Relaxed surfaces of Th5Ru19P12 (P-62m)

Miller indices refer to the conventional cell with roughly a = 12.6 Å, c = 4.0 Å. A slab's termination, or an adsorbate's site, needn't be the most stable one. Unless it was free, the lattice is the bulk crystal's, which may come from another functional.

A (10-10) slab (12 P, 19 Ru and 5 Th atoms), relaxed in RPBE with the first 12 atoms held:
36
Lattice="4.029 0 0 0 12.7249 0 0 0 25.2528" pbc="T T F"
Ru 2.014 10.917 10.941
P 2.014 8.613 11.166
Th 0 6.362 11.483
Ru 2.014 3.939 11.858
P 0 2.391 11.952
Ru 0 12.666 11.963
Ru 0 9.896 12.711
P 2.014 11.874 13.049
Ru 2.014 1.536 13.245
Ru 2.014 7.899 13.395
P 2.014 5.512 13.591
Ru 0 3.533 13.93
P 0 2.366 7.723
Ru 2.014 3.465 7.841
Ru 0 12.645 7.826
Th 2.014 10.441 7.912
P 0 7.946 8.012
Ru 0 5.641 8.381
Ru 2.014 7.393 9.131
P 2.014 4.968 9.565
Th 2.014 1.169 9.792
P 0 11.593 9.848
Ru 0 3.439 9.891
Ru 0 9.24 9.975
P 0 8.756 14.672
Ru 2.014 10.26 14.743
Ru 0 6.35 14.781
Th 0 12.678 15.168
P 2.014 2.281 15.433
Ru 2.014 4.594 15.706
Ru 0 2.714 16.617
Th 2.014 7.607 16.663
Ru 0 9.971 16.711
P 0 5.128 16.841
P 2.014 11.15 16.96
Ru 2.014 0.806 17.222

A (10-10) slab (12 P, 19 Ru and 5 Th atoms), relaxed in RPBE with the first 22 atoms held:
36
Lattice="4.029 0 0 0 12.7249 0 0 0 25.2528" pbc="T T F"
Ru 2.014 0.806 6.78
P 2.014 11.15 7.043
P 0 5.128 7.162
Th 2.014 7.607 7.339
Ru 0 9.971 7.292
Ru 0 2.714 7.386
Ru 2.014 4.594 8.297
P 2.014 2.281 8.57
Th 0 12.678 8.835
Ru 0 6.35 9.222
P 0 8.756 9.331
Ru 2.014 10.26 9.26
Ru 0 3.533 10.073
P 2.014 5.512 10.412
Ru 2.014 7.899 10.608
Ru 2.014 1.536 10.757
P 2.014 11.874 10.954
Ru 0 9.896 11.292
Ru 0 12.666 12.04
P 0 2.391 12.051
Ru 2.014 3.939 12.145
Th 0 6.362 12.519
P 2.014 8.655 12.804
Ru 2.014 10.939 13.054
Ru 0 9.259 14.022
Ru 0 3.445 14.11
Th 2.014 1.18 14.214
P 0 11.607 14.156
P 2.014 4.979 14.436
Ru 2.014 7.411 14.849
Ru 0 5.655 15.613
P 0 7.959 15.974
Th 2.014 10.449 16.088
Ru 2.014 3.478 16.161
Ru 0 12.655 16.178
P 0 2.379 16.284

A (10-10) slab with H added as an adsorbate (1 H, 24 P, 38 Ru and 10 Th atoms), relaxed in RPBE with the first 44 atoms held:
73
Lattice="8.0579 0 0 0 12.7249 0 0 0 25.2528" pbc="T T F"
Ru 2.014 0.806 6.78
Ru 6.043 0.806 6.78
P 2.014 11.15 7.043
P 6.043 11.15 7.043
P 0 5.128 7.162
P 4.029 5.128 7.162
Th 2.014 7.607 7.339
Th 6.043 7.607 7.339
Ru 0 9.971 7.292
Ru 4.029 9.971 7.292
Ru 0 2.714 7.386
Ru 4.029 2.714 7.386
Ru 2.014 4.594 8.297
Ru 6.043 4.594 8.297
P 2.014 2.281 8.57
P 6.043 2.281 8.57
Th 0 12.678 8.835
Th 4.029 12.678 8.835
Ru 0 6.35 9.222
Ru 4.029 6.35 9.222
P 0 8.756 9.331
P 4.029 8.756 9.331
Ru 2.014 10.26 9.26
Ru 6.043 10.26 9.26
Ru 0 3.533 10.073
Ru 4.029 3.533 10.073
P 2.014 5.512 10.412
P 6.043 5.512 10.412
Ru 2.014 7.899 10.608
Ru 6.043 7.899 10.608
Ru 2.014 1.536 10.757
Ru 6.043 1.536 10.757
P 2.014 11.874 10.954
P 6.043 11.874 10.954
Ru 0 9.896 11.292
Ru 4.029 9.896 11.292
Ru 0 12.666 12.04
Ru 4.029 12.666 12.04
P 0 2.391 12.051
P 4.029 2.391 12.051
Ru 2.014 3.939 12.145
Ru 6.043 3.939 12.145
Th 0 6.362 12.519
Th 4.029 6.362 12.519
P 2.004 8.661 12.804
P 6.053 8.661 12.804
Ru 2.011 10.947 13.062
Ru 6.047 10.947 13.062
Ru 4.029 9.236 13.98
Ru 0 9.283 14.04
Ru 4.029 3.445 14.114
Ru 0 3.477 14.084
Th 2.021 1.171 14.197
Th 6.037 1.171 14.197
P 0 11.631 14.197
P 4.029 11.583 14.165
P 2.015 4.971 14.439
P 6.042 4.972 14.439
Ru 2.011 7.411 14.847
Ru 6.047 7.412 14.847
Ru 0 5.657 15.604
Ru 4.029 5.66 15.606
P 4.029 7.971 15.949
P 0 7.956 15.965
Th 2.017 10.415 16.116
Th 6.041 10.415 16.115
P 0 2.285 16.159
Ru 1.996 3.45 16.154
Ru 6.061 3.45 16.154
Ru 4.03 12.633 16.183
P 4.029 2.365 16.254
Ru -0.001 12.64 16.303
H 0.001 11.174 17.32
